Relaxed crystal structures

CoRh4 (R-3m), relaxed in r2SCAN:
{"group": "R-3m", "cell": {"a": 2.668, "c": 32.337}, "sites": [["Co", "3a", 0, 0, 0], ["Rh", "6c", 0, 0, 0.2004], ["Rh", "6c", 0, 0, 0.3971]]}
